Relaxed structures from a DFT study of Ca in place of Al at the 180° domain wall on (10-10) in wurtzite AlN

They can include metastable forms and reference structures, such as a clean host or a free molecule. Learned potentials proposed many of the starting structures, and made any amorphous part.

The defect with the wall at one place (Al107CaN108, charge -1), relaxed in r2SCAN+rVV10:
216
Lattice="9.9454 0 0 0 9.3111 0 -0.0006 1.5534 24.2525" pbc="T T T"
N 2.724 2.241 0.939
Al 4.642 2.241 0.947
N 7.695 2.241 0.935
Al 9.614 2.24 0.941
N 2.724 5.347 0.938
Al 4.642 5.347 0.947
N 7.695 5.347 0.935
Al 9.614 5.348 0.942
N 2.724 8.449 0.94
Al 4.643 8.449 0.949
N 7.695 8.449 0.938
Al 9.614 8.449 0.945
N 0.253 0.69 1.804
Al 2.14 0.69 1.802
N 5.225 0.69 1.811
Al 7.112 0.69 1.801
N 0.253 3.794 1.794
Al 2.14 3.794 1.797
N 5.225 3.794 1.807
Al 7.111 3.794 1.796
N 0.253 6.897 1.804
Al 2.14 6.898 1.802
N 5.225 6.898 1.811
Al 7.112 6.898 1.801
N 2.729 0.69 3.594
Al 4.623 0.69 3.607
N 7.701 0.691 3.593
Al 9.597 0.691 3.599
N 2.731 3.794 3.587
Al 4.623 3.794 3.602
N 7.7 3.794 3.587
Al 9.594 3.794 3.584
N 2.729 6.898 3.594
Al 4.623 6.898 3.607
N 7.701 6.897 3.593
Al 9.597 6.897 3.6
Al 2.14 2.245 4.487
N 5.214 2.244 4.485
Al 7.111 2.244 4.487
N 0.242 2.251 4.465
N 0.242 5.337 4.465
Al 2.14 5.343 4.487
N 5.214 5.344 4.485
Al 7.111 5.344 4.487
N 0.243 8.45 4.473
Al 2.14 8.45 4.493
N 5.214 8.45 4.489
Al 7.114 8.45 4.492
N 2.73 2.247 6.269
Al 4.624 2.245 6.285
N 7.695 2.249 6.271
Al 9.592 2.259 6.257
N 2.731 5.341 6.269
Al 4.624 5.344 6.285
N 7.695 5.339 6.271
Al 9.592 5.329 6.257
N 2.725 8.45 6.28
Al 4.623 8.45 6.29
N 7.703 8.45 6.274
Al 9.604 8.45 6.274
N 0.238 0.721 7.107
N 0.238 6.867 7.107
Al 2.13 0.698 7.173
N 5.219 0.694 7.165
Al 7.114 0.692 7.173
N 0.239 3.794 7.166
Al 2.139 3.794 7.178
N 5.212 3.794 7.178
Al 7.109 3.794 7.182
Al 2.13 6.891 7.173
N 5.219 6.894 7.165
Al 7.114 6.896 7.173
N 2.745 0.721 8.947
Al 9.607 0.695 8.908
N 2.744 6.868 8.947
Al 9.607 6.894 8.908
Al 4.621 0.706 8.964
N 7.694 0.688 8.958
N 2.722 3.794 8.964
Al 4.622 3.794 8.981
N 7.702 3.794 8.966
Al 9.6 3.794 8.973
Al 4.621 6.883 8.964
N 7.694 6.901 8.958
N 0.342 8.45 9.555
N 5.154 8.45 9.839
Al 2.162 8.45 9.809
N 0.229 2.236 9.861
Al 2.13 2.242 9.867
N 5.222 2.246 9.87
Al 7.116 2.239 9.864
Al 2.13 5.347 9.867
N 5.222 5.343 9.87
N 0.229 5.353 9.861
Al 7.116 5.35 9.864
Al 7.052 8.45 9.852
N 2.749 2.268 11.646
N 2.749 5.321 11.646
N 7.693 2.235 11.659
Al 4.616 2.26 11.672
Al 9.593 2.263 11.689
Al 4.616 5.329 11.672
Al 9.593 5.326 11.689
N 7.693 5.355 11.659
Ca 9.642 8.45 11.663
N 2.684 8.45 11.658
Al 4.616 8.45 11.674
N 7.419 8.45 11.654
N 0.209 3.795 12.54
Al 2.123 3.795 12.525
N 5.221 3.795 12.549
Al 7.136 3.795 12.531
Al 7.048 6.892 12.53
Al 7.048 10.008 12.53
Al 2.183 6.856 12.57
N 5.125 6.875 12.572
Al 2.183 10.044 12.57
N 5.125 10.025 12.572
N 0.337 0.929 12.683
N 0.337 6.66 12.683
Al 0.322 3.795 14.417
N 2.248 3.795 14.416
Al 5.324 3.795 14.423
N 7.244 3.795 14.417
Al 5.28 6.891 14.439
N 7.205 6.893 14.416
Al 5.28 10.009 14.439
N 7.205 10.008 14.416
Al 0.389 6.86 14.473
N 2.318 6.902 14.471
Al 0.389 10.041 14.473
N 2.318 9.998 14.471
Al 7.818 2.238 15.279
Al 2.849 2.257 15.296
N 4.735 2.261 15.315
N 9.7 2.26 15.346
Al 2.849 5.332 15.296
N 4.735 5.329 15.316
N 9.7 5.33 15.346
Al 7.818 5.352 15.279
Al 2.867 8.45 15.316
N 4.747 8.45 15.323
Al 7.816 8.45 15.256
N 9.714 8.45 15.296
N 2.256 2.25 17.104
Al 5.334 2.247 17.095
N 7.225 2.244 17.091
Al 0.359 2.253 17.11
Al 0.359 5.337 17.11
N 2.256 5.34 17.104
Al 5.334 5.343 17.095
N 7.226 5.346 17.091
Al 0.355 8.45 17.089
N 2.251 8.45 17.111
Al 5.345 8.45 17.095
N 7.238 8.45 17.081
Al 2.845 3.795 17.989
N 4.742 3.795 17.996
Al 7.815 3.795 17.976
N 9.71 3.795 18.012
Al 2.843 6.897 17.981
N 4.742 6.898 17.987
Al 7.818 6.898 17.97
N 9.715 6.899 17.991
Al 2.843 10.004 17.981
N 4.742 10.003 17.987
Al 7.818 10.003 17.97
N 9.715 10.002 17.991
Al 0.355 3.795 19.786
N 2.254 3.795 19.786
Al 5.329 3.795 19.778
N 7.225 3.795 19.777
Al 0.356 6.9 19.775
N 2.254 6.897 19.78
Al 5.329 6.898 19.772
N 7.226 6.899 19.771
Al 0.356 10.002 19.774
N 2.254 10.004 19.78
Al 5.329 10.003 19.772
N 7.226 10.002 19.771
Al 2.845 2.242 20.663
N 4.739 2.242 20.67
Al 7.817 2.242 20.656
N 9.711 2.24 20.673
Al 2.845 5.348 20.663
N 4.739 5.348 20.67
Al 7.817 5.348 20.656
N 9.711 5.35 20.673
Al 2.845 8.451 20.658
N 4.74 8.451 20.668
Al 7.818 8.451 20.654
N 9.712 8.451 20.669
N 7.215 8.451 22.449
Al 0.355 2.242 22.463
N 2.243 2.243 22.456
Al 5.329 2.243 22.463
N 7.215 2.242 22.451
Al 0.355 5.348 22.464
N 2.243 5.348 22.456
Al 5.328 5.348 22.463
N 7.215 5.348 22.451
Al 0.356 8.451 22.461
N 2.243 8.451 22.453
Al 5.328 8.451 22.461
Al 2.826 3.795 23.317
N 4.745 3.795 23.323
Al 7.797 3.795 23.313
N 9.716 3.795 23.32
Al 2.826 6.9 23.317
N 4.745 6.9 23.323
Al 7.797 6.9 23.313
N 9.716 6.901 23.32
Al 2.826 10.002 23.318
N 4.745 10.002 23.325
Al 7.798 10.002 23.315
N 9.716 10.002 23.323

The defect with the wall at one place (Al107CaN108, charge -1), relaxed in r2SCAN+rVV10:
216
Lattice="9.9454 0 0 0 9.3111 0 -0.0006 1.5534 24.2525" pbc="T T T"
N 2.724 2.241 0.937
Al 4.643 2.241 0.945
N 7.695 2.241 0.936
Al 9.614 2.24 0.942
N 2.724 5.347 0.937
Al 4.643 5.347 0.946
N 7.695 5.347 0.937
Al 9.614 5.348 0.943
N 2.724 8.449 0.939
Al 4.643 8.449 0.947
N 7.695 8.449 0.939
Al 9.614 8.449 0.947
N 0.254 0.69 1.804
Al 2.141 0.69 1.802
N 5.226 0.69 1.81
Al 7.113 0.69 1.802
N 0.255 3.794 1.795
Al 2.141 3.794 1.797
N 5.226 3.794 1.805
Al 7.112 3.794 1.797
N 0.254 6.897 1.805
Al 2.141 6.898 1.802
N 5.226 6.898 1.81
Al 7.113 6.898 1.802
N 2.732 0.69 3.594
Al 4.626 0.69 3.607
N 7.704 0.691 3.594
Al 9.6 0.691 3.6
N 2.734 3.794 3.587
Al 4.626 3.794 3.602
N 7.702 3.794 3.588
Al 9.597 3.794 3.585
N 2.732 6.898 3.594
Al 4.626 6.898 3.607
N 7.704 6.897 3.594
Al 9.6 6.896 3.601
Al 2.144 2.245 4.488
N 5.218 2.244 4.485
Al 7.115 2.244 4.489
N 0.246 2.251 4.466
N 0.246 5.336 4.466
Al 2.144 5.343 4.488
N 5.218 5.344 4.485
Al 7.115 5.344 4.489
N 0.247 8.45 4.474
Al 2.144 8.45 4.493
N 5.219 8.45 4.489
Al 7.118 8.45 4.494
N 2.736 2.248 6.269
Al 4.631 2.245 6.284
N 7.701 2.249 6.272
Al 9.598 2.26 6.259
N 2.736 5.341 6.269
Al 4.631 5.343 6.285
N 7.701 5.339 6.272
Al 9.598 5.328 6.259
N 2.731 8.45 6.28
Al 4.629 8.45 6.29
N 7.71 8.45 6.276
Al 9.61 8.45 6.275
N 0.245 0.723 7.107
N 0.245 6.866 7.107
Al 2.137 0.698 7.174
N 5.226 0.694 7.164
Al 7.122 0.692 7.176
N 0.246 3.794 7.17
Al 2.146 3.794 7.18
N 5.219 3.794 7.178
Al 7.116 3.794 7.186
Al 2.137 6.89 7.174
N 5.226 6.894 7.164
Al 7.122 6.896 7.176
N 2.754 0.722 8.947
Al 9.616 0.696 8.907
N 2.754 6.866 8.947
Al 9.616 6.893 8.907
Al 4.63 0.707 8.962
N 7.704 0.688 8.962
N 2.731 3.794 8.965
Al 4.631 3.794 8.98
N 7.711 3.794 8.97
Al 9.608 3.794 8.978
Al 4.63 6.882 8.962
N 7.704 6.901 8.962
N 0.357 8.45 9.548
Al 2.177 8.45 9.811
N 5.161 8.45 9.834
N 0.239 2.235 9.868
Al 2.142 2.242 9.872
N 5.232 2.246 9.869
Al 7.13 2.238 9.874
Al 2.142 5.347 9.872
N 5.232 5.343 9.869
N 0.239 5.354 9.868
Al 7.13 5.351 9.874
Al 7.059 8.45 9.86
Ca 9.654 8.45 11.645
N 7.699 2.237 11.669
N 2.751 2.265 11.65
Al 4.628 2.258 11.665
Al 9.612 2.262 11.695
N 2.751 5.323 11.65
Al 4.628 5.331 11.665
Al 9.612 5.327 11.695
N 7.699 5.352 11.669
Al 4.642 8.45 11.668
N 2.689 8.45 11.661
N 7.417 8.45 11.662
N 0.236 3.795 12.574
Al 2.123 3.795 12.555
N 5.227 3.795 12.573
Al 7.12 3.795 12.559
Al 2.169 6.858 12.588
N 5.157 6.872 12.587
Al 7.052 6.893 12.563
Al 2.169 10.042 12.588
N 5.156 10.028 12.587
Al 7.052 10.007 12.563
N 0.349 0.922 12.723
N 0.349 6.667 12.723
N 2.727 3.795 14.362
Al 4.621 3.795 14.365
N 7.713 3.795 14.359
Al 9.605 3.795 14.375
N 2.752 6.896 14.402
Al 4.621 6.893 14.388
N 7.706 6.893 14.357
Al 9.606 6.858 14.401
N 2.752 10.004 14.402
Al 4.621 10.007 14.388
N 7.705 10.008 14.357
Al 9.606 10.043 14.401
Al 2.133 2.245 15.237
Al 7.132 2.247 15.226
N 5.213 2.251 15.244
Al 2.133 5.344 15.237
N 5.213 5.338 15.244
Al 7.132 5.343 15.226
N 0.219 8.45 15.25
Al 2.143 8.45 15.23
N 5.223 8.45 15.238
Al 7.141 8.45 15.218
N 0.216 2.27 15.305
N 0.216 5.32 15.305
N 2.259 2.246 17.128
Al 5.31 2.245 17.112
N 7.229 2.244 17.115
Al 0.339 2.253 17.148
Al 0.339 5.337 17.148
N 2.259 5.344 17.128
Al 5.31 5.345 17.112
N 7.229 5.345 17.115
Al 0.331 8.45 17.118
N 2.249 8.45 17.12
Al 5.317 8.45 17.106
N 7.236 8.45 17.11
Al 2.843 3.795 17.977
N 4.729 3.795 17.991
Al 7.811 3.795 17.973
N 9.695 3.795 18.024
Al 2.839 6.9 17.968
N 4.729 6.901 17.983
Al 7.813 6.898 17.967
N 9.698 6.899 18
Al 2.84 10.001 17.967
N 4.729 10 17.983
Al 7.813 10.003 17.967
N 9.698 10.001 18
Al 0.353 3.795 19.796
N 2.249 3.795 19.783
Al 5.325 3.795 19.777
N 7.218 3.795 19.778
Al 0.353 6.901 19.782
N 2.249 6.899 19.776
Al 5.324 6.899 19.772
N 7.22 6.899 19.773
Al 0.353 10.001 19.781
N 2.249 10.002 19.776
Al 5.324 10.002 19.771
N 7.22 10.002 19.772
Al 2.84 2.241 20.657
N 4.735 2.241 20.666
Al 7.811 2.242 20.655
N 9.707 2.24 20.675
Al 2.84 5.348 20.657
N 4.735 5.348 20.666
Al 7.811 5.348 20.655
N 9.707 5.35 20.675
Al 2.839 8.451 20.655
N 4.735 8.451 20.665
Al 7.811 8.451 20.654
N 9.706 8.451 20.672
Al 0.353 2.241 22.465
N 2.24 2.242 22.454
Al 5.326 2.242 22.46
N 7.212 2.242 22.452
Al 0.353 5.349 22.465
N 2.24 5.348 22.454
Al 5.326 5.348 22.46
N 7.212 5.348 22.452
Al 0.353 8.451 22.463
N 2.24 8.451 22.452
Al 5.326 8.451 22.459
N 7.212 8.451 22.45
Al 2.824 3.795 23.315
N 4.743 3.795 23.321
Al 7.795 3.795 23.313
N 9.714 3.795 23.32
Al 2.824 6.9 23.315
N 4.743 6.9 23.321
Al 7.795 6.9 23.314
N 9.714 6.901 23.322
Al 2.824 10.002 23.317
N 4.743 10.002 23.323
Al 7.795 10.002 23.315
N 9.715 10.001 23.324
